Relaxed structures: amorphous Zr68Si16Ta10Y6 oxide

A learned potential made each cell by melting and quenching, and DFT then relaxed it at 0 K.

A cell of the glass, with its volume free (O67Si5Ta4Y2Zr22), relaxed in r2SCAN+rVV10:
100
Lattice="10.8605 0 0 0 10.8605 0 0 0 10.8605" pbc="T T T"
O 7.489 9.286 0.051
O 4.08 7.133 0.356
Zr 2.496 2.775 0.692
O 9.55 8.041 0.73
O 5.788 4.547 0.846
Zr 6.093 2.456 0.899
O 7.437 6.685 1.01
O 7.995 3.595 1.068
O 0.019 10.457 1.229
Zr 0.604 8.329 1.306
O 0.421 3.369 1.482
O 3.273 4.499 1.503
Y 8.658 10.26 1.848
O 7.086 1.036 1.921
O 2.042 1.23 1.927
O 4.143 9.974 1.89
O 4.368 2.23 2.045
Ta 7.152 5.202 2.129
Zr 4.262 8.018 2.148
O 2.242 8.068 2.453
O 0.518 6.321 2.553
O 5.289 5.935 2.819
O 9.201 4.806 2.924
Zr 0.488 0.594 3.022
Ta 0.235 4.494 2.99
Zr 3.717 0.546 3.146
O 9.457 1.284 3.052
O 6.428 3.493 3.173
O 6.033 8.524 3.17
O 10.436 9.215 3.173
Zr 4.271 4.114 3.261
O 2.23 4.773 3.724
O 7.407 6.28 3.773
Zr 7.702 1.878 3.868
O 7.921 10.221 3.962
O 5.521 0.271 4.116
O 0.74 2.656 4.065
Si 6.376 9.762 4.145
O 2.011 10.694 4.108
Zr 1.973 6.772 4.175
O 3.839 7.475 4.225
O 3.453 2.44 4.379
Si 10.412 8.801 4.752
Zr 5.723 6.837 4.875
O 0.009 5.302 4.95
Si 2.015 2.593 5.091
O 8.604 3.481 5.059
Zr 8.776 5.607 5.061
O 4.671 5.045 5.231
O 1.047 8.308 5.169
O 9.277 7.791 5.258
O 6.369 8.994 5.605
O 10.425 10.221 5.596
O 7.708 1.249 5.745
O 1.785 1.333 6.101
O 3.691 9.993 6.18
O 2.068 3.735 6.26
O 7.152 6.053 6.333
O 2.026 6.154 6.261
Zr 1.738 10.076 6.334
Y 8.341 10.15 6.394
O 4.847 7.239 6.847
Ta 0.452 4.874 6.851
Zr 8.67 2.712 7.019
O 9.372 5.115 7.029
Zr 3.721 5.487 7.025
O 6.779 3.359 7.336
Zr 5.026 9.205 7.351
O 0.04 3.108 7.493
O 8.857 0.937 7.924
O 1.965 8.571 7.868
O 3.99 1.293 8.005
Zr 2.125 2.103 8.023
O 6.798 10.033 8.02
O 1.248 0.183 8.142
O 3.571 3.802 8.171
Zr 7.495 5.393 8.269
O 0.7 5.77 8.462
Zr 5.276 2.679 8.558
O 3.32 6.387 8.904
O 5.686 4.984 9.045
O 8.574 3.733 9.062
O 4.311 9.103 9.23
O 9.648 9.777 9.272
O 8.021 7.022 9.377
Zr 7.908 0.015 9.495
Ta 2.726 8.155 9.472
Zr 0.268 0.008 9.948
O 6.56 1.627 9.918
O 1.347 1.935 9.991
Si 0.856 5.562 10.069
O 2.054 4.485 10.272
O 4.306 2.877 10.451
Zr 4.13 5.215 10.484
O 1.65 9.396 10.598
O 9.392 1.175 10.656
O 10.318 5.102 10.665
O 1.318 7.002 10.656
Zr 9.517 3.249 10.753
Si 8.142 7.754 10.82

A cell of the glass, with its volume free (O66Si6Ta2Y2Zr23), relaxed in r2SCAN+rVV10:
99
Lattice="10.773 0 0 0 10.773 0 0 0 10.773" pbc="T T T"
Zr 5.648 6.763 0.042
O 0.399 9.748 0.002
O 2.036 1.581 0.321
O 3.67 6.385 0.421
Si 1.257 2.961 0.59
Y 6.786 3.387 0.585
O 10.135 5.424 0.583
Zr 6.077 10.458 0.618
O 4.445 2.979 0.892
O 7.593 7.017 0.863
O 1.42 7.372 1.08
O 9.677 0.386 1.435
O 2.696 9.699 1.445
O 5.844 5.172 1.702
Zr 3.484 0.976 1.816
O 5.237 7.999 1.816
O 8.404 3.482 1.855
O 9.893 8.177 1.928
Zr 3.159 7.739 1.97
O 7.545 9.671 2.049
O 0.991 3.379 2.136
Zr 0.604 9.826 2.051
O 5.303 0.426 2.281
Zr 4.25 4.251 2.517
Zr 9.908 4.449 2.555
Si 8.66 10.704 2.638
O 1.521 0.685 2.842
Zr 7.089 7.593 2.757
O 3.332 2.498 3.245
O 3.404 5.985 3.234
O 8.016 1.226 3.331
O 8.414 5.868 3.42
O 0.259 5.707 3.69
O 1.416 8.683 3.719
O 9.778 10.11 3.689
Zr 10.178 7.417 3.87
O 10.158 2.779 4.012
Zr 1.428 2.242 4.145
O 3.798 8.175 4.183
O 8.226 8.165 4.241
O 5.223 4.183 4.265
O 5.859 6.713 4.313
Si 8.727 2.12 4.494
Si 4.237 6.626 4.515
O 7.768 3.343 4.798
Si 2.564 9.084 4.882
O 3.346 10.503 4.871
Zr 7.161 5.148 5.014
O 6.76 10.168 5.027
O 2.305 3.63 5.466
Zr 8.699 9.712 5.61
O 1.019 0.976 5.687
O 10.248 8.159 5.714
O 8.986 1.138 5.768
O 3.721 6.101 5.933
Zr 5.155 10.632 5.904
Zr 4.327 3.582 6.056
O 5.078 1.811 6.205
O 2.334 8.517 6.362
O 8.391 5.689 6.604
O 5.839 4.87 6.683
O 0.567 6.041 6.718
O 7.984 8.313 6.938
O 10.726 3.011 7.134
Ta 10.608 1.078 7.151
O 4.893 9.009 7.199
Zr 1.354 4.362 7.256
O 9.882 10.076 7.267
Zr 9.795 7.121 7.395
O 7.415 3.173 7.558
Zr 3.57 7.431 7.612
O 6.584 0.018 7.762
O 3.231 3.277 7.885
Zr 7.163 5.153 8.217
Zr 6.674 8.682 8.335
Ta 7.068 1.68 8.538
O 5.549 6.93 8.521
O 9.019 1.4 8.591
O 2.875 5.636 8.595
O 0.759 0.683 8.795
O 0.184 4.889 9.044
O 8.174 6.848 9.049
O 5.487 2.445 9.282
O 10.744 7.443 9.277
O 2.635 8.155 9.256
Zr 3.97 3.815 9.66
O 8.346 4.129 9.778
O 5.739 4.872 9.854
O 8.546 9.443 9.919
Y 2.344 10.269 9.856
Zr 9.717 0.305 10.13
Si 9.911 4.316 10.137
Zr 1.619 6.394 10.101
O 5.924 8.772 10.247
O 7.355 1.144 10.551
O 10.539 2.856 10.64
O 4.294 0.228 10.659
O 2.133 4.188 10.708
Zr 9.335 7.733 10.744

A cell of the glass, with its volume free (O67Si5Ta4Y2Zr22), relaxed in r2SCAN+rVV10:
100
Lattice="10.7839 0 0 0 10.7839 0 0 0 10.7839" pbc="T T T"
O 6.054 9.353 0.002
O 4.819 4.691 0.083
Zr 4.024 8.425 0.098
O 7.623 0.855 0.156
O 4.978 1.891 0.312
Y 8.646 3.032 0.322
O 0.16 2.299 0.414
Si 5.741 5.966 0.474
Zr 8.534 9.684 0.587
O 2.033 8.538 0.691
O 10.37 10.25 0.741
Ta 3.615 3.137 0.901
O 3.804 10.283 0.884
Zr 1.604 10.49 1.046
Zr 1.712 6.435 1.243
Zr 5.652 0.255 1.275
Zr 9.021 6.311 1.268
O 6.943 5.301 1.356
O 2.116 4.386 1.474
O 5.055 7.067 1.475
O 2.454 1.804 1.613
O 9.878 4.35 1.836
O 10.73 6.975 1.844
O 7.944 8.061 1.809
Zr 0.601 3.048 2.247
O 7.56 2.598 2.397
O 4.638 3.608 2.519
O 7.726 10.753 2.507
O 9.972 1.675 2.85
O 2.509 6.79 2.987
O 5.536 9.336 3
O 1.637 10.186 2.965
O 5.264 1.083 3.108
Si 8.418 1.368 3.099
Zr 6.524 7.623 3.136
Zr 6.624 4.337 3.283
O 8.257 6.016 3.336
O 1.967 2.947 3.94
Zr 4.015 2.356 4.141
O 5.928 6.059 4.258
Si 1.901 10.369 4.532
Zr 6.229 10.548 4.46
O 8.155 1.053 4.716
O 7.995 3.847 4.656
O 3.191 0.541 4.805
O 0.563 5.22 4.777
Zr 1.98 6.864 4.824
O 7.392 8.758 4.857
O 5.333 3.767 4.965
Zr 9.356 5.332 4.982
O 0.576 0.241 5.159
O 3.934 7.298 5.278
O 2.123 8.927 5.272
O 9.566 7.298 5.424
O 5.612 1.411 5.538
O 2.875 5.055 5.491
O 10.525 2.861 5.658
Ta 1.529 3.596 5.759
O 4.847 9.776 5.881
Si 8.543 8.415 5.975
Zr 4.841 5.579 6.052
Zr 9.887 0.965 6.179
O 3.012 2.503 6.345
Y 7.091 3.009 6.388
O 9.377 9.688 6.557
Zr 4.273 0.797 6.891
Ta 3.713 8.473 6.856
O 8.943 4.855 6.968
O 2.234 7.266 7.199
O 5.358 7.439 7.177
O 8.225 1.413 7.429
O 6.204 4.714 7.361
O 7.95 7.848 7.426
O 2.731 10.307 7.492
O 1.066 4.152 7.631
O 0.554 1.137 7.809
O 3.824 5.109 7.936
O 5.317 2.128 8.023
O 5.767 10.444 8.132
O 10.678 6.642 8.313
Si 1.45 10.695 8.439
Zr 9.702 8.423 8.607
Ta 9.829 4.908 8.667
Zr 2.091 5.823 8.651
Zr 6.341 8.504 8.736
O 0.619 9.383 8.742
Zr 5.204 3.921 8.939
O 4.123 8.611 8.887
Zr 7.04 1.015 8.97
O 9.813 3.03 9.037
O 8.147 9.807 9.218
Zr 1.033 2.65 9.432
O 7.046 3.078 9.535
O 1.917 0.651 9.811
O 3.022 3.27 9.784
O 0.717 4.86 9.947
O 6.1 6.744 9.894
O 8.77 5.227 10.179
O 2.919 6.571 10.319
O 9.192 7.848 10.441

A cell of the glass, with its volume free (O69Si5Ta4Y2Zr23), relaxed in r2SCAN+rVV10:
103
Lattice="11.008 0 0 0 11.008 0 0 0 11.008" pbc="T T T"
O 8.651 9.393 0.021
O 1.788 2.099 0.253
O 3.249 9.097 0.355
Zr 2.075 10.94 0.369
Zr 10.732 2.284 0.543
O 9.3 3.815 0.558
O 4.905 5.398 0.635
Si 7.475 8.379 0.64
Zr 5.165 1.305 0.93
Y 2.599 5.549 0.886
O 5.869 8.792 0.938
O 7.055 2.359 1.156
O 7.529 6.821 1.325
O 10.394 7.677 1.337
Zr 9.5 5.756 1.35
O 0.405 0.481 1.553
Zr 10.169 9.739 1.707
O 0.505 5.287 1.893
O 3.778 10.944 1.966
Zr 5.6 6.578 2.08
O 3.585 7.164 2.107
O 9.042 0.704 2.164
O 8.119 9.038 2.21
O 6.452 0.355 2.349
O 4.582 2.661 2.27
Si 7.656 1.478 2.367
Ta 3.488 9.102 2.53
O 0.157 2.871 2.59
O 1.633 9.26 2.587
O 2.595 4.238 2.779
Si 0.955 4.202 3.022
O 8.899 5.303 3.183
O 5.827 5.012 3.272
O 5.379 8.414 3.387
Zr 6.897 9.661 3.628
O 7.948 2.423 3.655
O 10.369 10.015 3.686
Ta 4.307 3.653 3.834
Y 10.427 1.246 3.856
Zr 7.637 4.542 4.412
O 3.269 9.33 4.51
O 0.686 4.502 4.575
Zr 1.038 9.515 4.728
O 1.263 0.638 4.793
O 6.714 0.264 4.924
O 3.328 2.521 4.901
O 5.92 3.207 5.017
O 3.731 5.281 4.963
O 0.978 7.526 4.974
O 7.908 8.632 5.018
O 6.931 6.147 5.521
Zr 1.75 5.89 5.579
O 9.151 1.008 5.723
Ta 7.22 1.856 5.748
O 8.5 3.488 5.911
Si 7.269 7.676 6.106
Zr 2.522 1.31 6.26
O 10.567 9.776 6.323
O 5.678 8.073 6.404
O 4.361 0.241 6.5
Zr 4.893 6.019 6.534
Zr 3.99 9.315 6.49
O 2.067 10.083 6.716
O 3.203 7.206 6.816
Si 9.397 10.801 6.783
O 1.062 2.4 7.241
O 1.054 5.329 7.349
O 6.381 1.831 7.365
O 8.091 7.522 7.464
O 7.987 10.396 7.462
Zr 10.145 3.42 7.732
O 3.891 4.904 7.822
O 3.536 2.05 8.041
O 10.156 0.452 8.116
O 9.267 5.19 8.082
O 6.191 5.775 8.129
Zr 0.686 9.95 8.253
O 8.59 2.579 8.494
O 4.638 9.712 8.522
Zr 5.069 0.823 8.567
Zr 2.302 6.207 8.684
O 1.436 8.124 8.753
Ta 7.975 6.273 8.922
O 9.975 9.02 8.907
O 1.654 0.369 9.346
Zr 2.009 2.551 9.273
Zr 8.599 10.691 9.431
O 0.078 3.194 9.568
Zr 5.065 4.746 9.651
O 4.049 6.829 9.678
O 6.741 0.492 9.912
O 5.538 2.771 10.047
O 2.922 4.329 9.998
O 6.931 7.825 10.029
O 7.206 4.796 10.063
Zr 4.798 8.58 10.161
Zr 7.74 2.831 10.265
O 9.277 6.525 10.348
Zr 10.902 7.816 10.285
O 4.01 0.631 10.447
O 1.178 6.239 10.405
O 9.298 1.232 10.611
O 0.503 9.624 10.977

A cell of the glass, with its volume free (O66Si6Ta2Y2Zr23), relaxed in r2SCAN+rVV10:
99
Lattice="10.7464 0 0 0 10.7464 0 0 0 10.7464" pbc="T T T"
O 3.807 4.416 0.005
Zr 5.809 4.719 0.095
O 10.145 1.355 0.368
O 7.236 3.247 0.529
O 2.827 10.537 0.548
O 0.314 5.051 0.842
O 3.595 7.696 0.803
O 7.75 0.717 0.949
Zr 8.889 4.952 1.14
Zr 1.816 8.826 1.106
O 4.898 1.245 1.219
Zr 9.504 10.382 1.254
Zr 3.106 3.104 1.503
O 6.002 8.3 1.764
O 5.11 3.661 2
O 6.793 5.613 1.96
Zr 6.689 1.916 2.186
Si 1.129 5.479 2.167
Si 4.448 7.952 2.162
O 9.086 3.368 2.276
O 2.578 4.798 2.282
O 9.213 6.677 2.282
O 1.187 7.111 2.266
O 1.712 1.984 2.581
O 0.736 9.712 2.623
O 3.43 9.022 2.927
O 8.872 9.115 2.851
Zr 7.48 7.442 3.009
O 9.498 0.873 3.182
O 4.419 6.742 3.259
Zr 10.547 2.607 3.41
O 0.311 4.838 3.421
Ta 5.82 4.776 3.542
Zr 10.529 7.835 3.69
Zr 2.146 0.274 3.804
O 6.748 0.48 3.786
O 6.911 3.334 3.796
O 3.935 0.836 4.313
O 6.681 6.191 4.521
Zr 8.488 10.431 4.538
O 4.363 4.243 4.633
O 7.531 8.526 4.715
O 1.319 7.027 4.882
Zr 3.374 7.781 4.889
O 0.921 1.279 4.994
O 9.482 6.656 4.963
O 10.064 3.367 5.208
O 10.24 9.354 5.157
O 2.23 9.514 5.383
Zr 5.395 0.243 5.537
Zr 0.125 5.322 5.505
O 5.063 8.659 5.557
O 1.88 4.218 5.713
Si 3.405 4.661 5.884
O 3.648 6.247 6.136
O 6.16 1.928 6.173
O 9.269 0.957 6.33
Zr 6.852 7.64 6.411
O 7.398 10.092 6.472
Ta 0.715 9.571 6.631
Zr 0.225 2.291 6.769
O 6.904 5.573 7.036
O 4.128 3.864 7.101
Zr 6.268 3.586 7.191
O 10.363 4.614 7.442
O 4.527 10.735 7.35
Si 8.505 0.044 7.477
O 1.194 0.369 7.556
O 0.828 8.062 7.644
O 9.708 9.752 7.914
O 1.699 2.876 8.099
O 8.273 7.481 8.118
O 5.918 8.508 8.078
O 7.917 3.386 8.222
Zr 8.557 5.39 8.444
Si 4.677 9.527 8.36
O 3.364 8.604 8.519
O 10.232 2.111 8.705
O 7.813 0.627 8.792
O 2.295 5.277 8.858
Zr 3.447 3.399 8.991
O 5.541 3.574 9.127
Zr 10.257 8.2 9.347
Zr 0.539 4.302 9.429
O 10.21 6.22 9.391
O 3.648 1.459 9.644
Zr 3.19 6.911 9.579
Y 1.165 0.994 9.75
O 5.159 6.502 9.92
O 5.11 10.019 9.938
Zr 8.532 2.088 10.002
Y 6.83 8.012 10.036
O 9.372 4.022 10.106
O 7.598 5.832 10.276
O 1.402 7.577 10.305
O 1.779 3.007 10.643
O 0.342 9.766 10.645
Si 4.229 0.415 10.74
O 8.76 8.799 10.735

A cell of the glass, with its volume free (O67Si5Ta4Y2Zr22), relaxed in r2SCAN+rVV10:
100
Lattice="10.6537 0 0 0 10.6537 0 0 0 10.6537" pbc="T T T"
O 3.477 0.789 0.223
Ta 6.505 5.088 0.186
Si 2.565 7.899 0.206
Zr 4.333 2.716 0.376
O 2.59 6.317 0.43
Si 9.812 2.951 0.492
Si 9.68 5.764 0.537
Zr 10.615 8.988 0.551
O 8.805 9.736 0.579
O 8.134 5.733 1.012
O 5.483 6.479 1.088
O 0.63 2.758 1.162
O 7.385 0.682 1.519
Zr 1.664 1.017 1.504
O 6.03 3.696 1.451
O 1.847 8.629 1.526
Zr 1.961 4.671 1.563
Y 5.195 10.004 1.626
O 8.839 3.185 1.795
O 0.017 5.573 1.816
O 3.068 2.687 2.029
O 10.635 0.216 2.388
O 9.864 8.386 2.422
Zr 7.144 2.357 2.645
Si 4.803 6.535 2.562
Ta 8.507 9.942 2.613
O 5.253 1.479 2.726
O 4.332 8.082 2.671
O 6.914 9.083 2.745
O 3.177 10.611 2.702
O 3.589 5.464 2.797
O 1.29 4.132 3.433
Zr 2.645 8.829 3.649
O 8.484 1.065 3.747
Y 9.688 4.424 3.723
O 5.957 6.204 3.725
Ta 3.634 1.723 3.864
O 1.744 1.519 4.007
O 1.69 7.047 4.013
O 8.621 6.586 4.099
O 7.413 3.585 4.272
Zr 10.604 0.679 4.467
Zr 10.397 7.743 4.464
O 9.186 9.51 4.508
O 3.908 3.47 4.638
O 1.044 9.509 4.649
Si 7.136 6.902 4.687
Zr 2.22 5.093 4.849
O 10.034 2.65 5.031
O 4.315 0.616 5.171
O 3.924 8.666 5.312
Zr 5.609 4.322 5.436
O 0.169 5.439 5.418
O 6.83 8.326 5.359
O 4.003 5.97 5.698
O 7.203 0.16 5.816
Zr 8.216 2.018 5.942
O 6.972 5.863 5.97
O 6.206 2.515 6.158
Zr 5.474 9.925 6.199
O 9.795 7.923 6.425
O 9.79 0.524 6.511
Zr 8.518 9.466 6.687
O 2.187 4.218 6.753
O 1.669 7.543 6.844
Ta 3.469 7.454 6.784
O 8.634 3.749 7.003
Zr 0.089 4.366 7.285
O 5.458 4.423 7.466
O 5.167 0.581 7.768
O 6.846 8.94 7.833
O 4.219 9 7.809
O 1.866 0.252 7.884
Zr 7.588 5.28 7.857
O 9.435 5.955 8.018
O 7.756 1.286 8.155
Zr 5.929 2.493 8.24
O 0.356 2.643 8.202
Zr 0.13 7.453 8.292
O 4.007 6.575 8.422
Zr 0.058 0.758 8.551
O 1.214 5.592 8.595
O 9.734 9.439 8.598
Zr 3.096 4.627 8.695
O 3.862 2.435 8.789
Zr 3.509 0.284 8.869
Zr 5.585 8.125 9.234
O 7.284 3.955 9.409
O 6.765 6.492 9.354
O 1.487 8.317 9.685
O 4.837 4.477 9.997
Zr 7.638 0.433 10.054
O 5.991 1.665 10.208
O 9.358 1.692 10.247
O 9.907 4.376 10.326
O 10.005 7.122 10.367
O 6.268 9.577 10.393
O 0.85 0.154 10.479
O 2.532 3.759 10.461
O 3.936 8.703 10.506
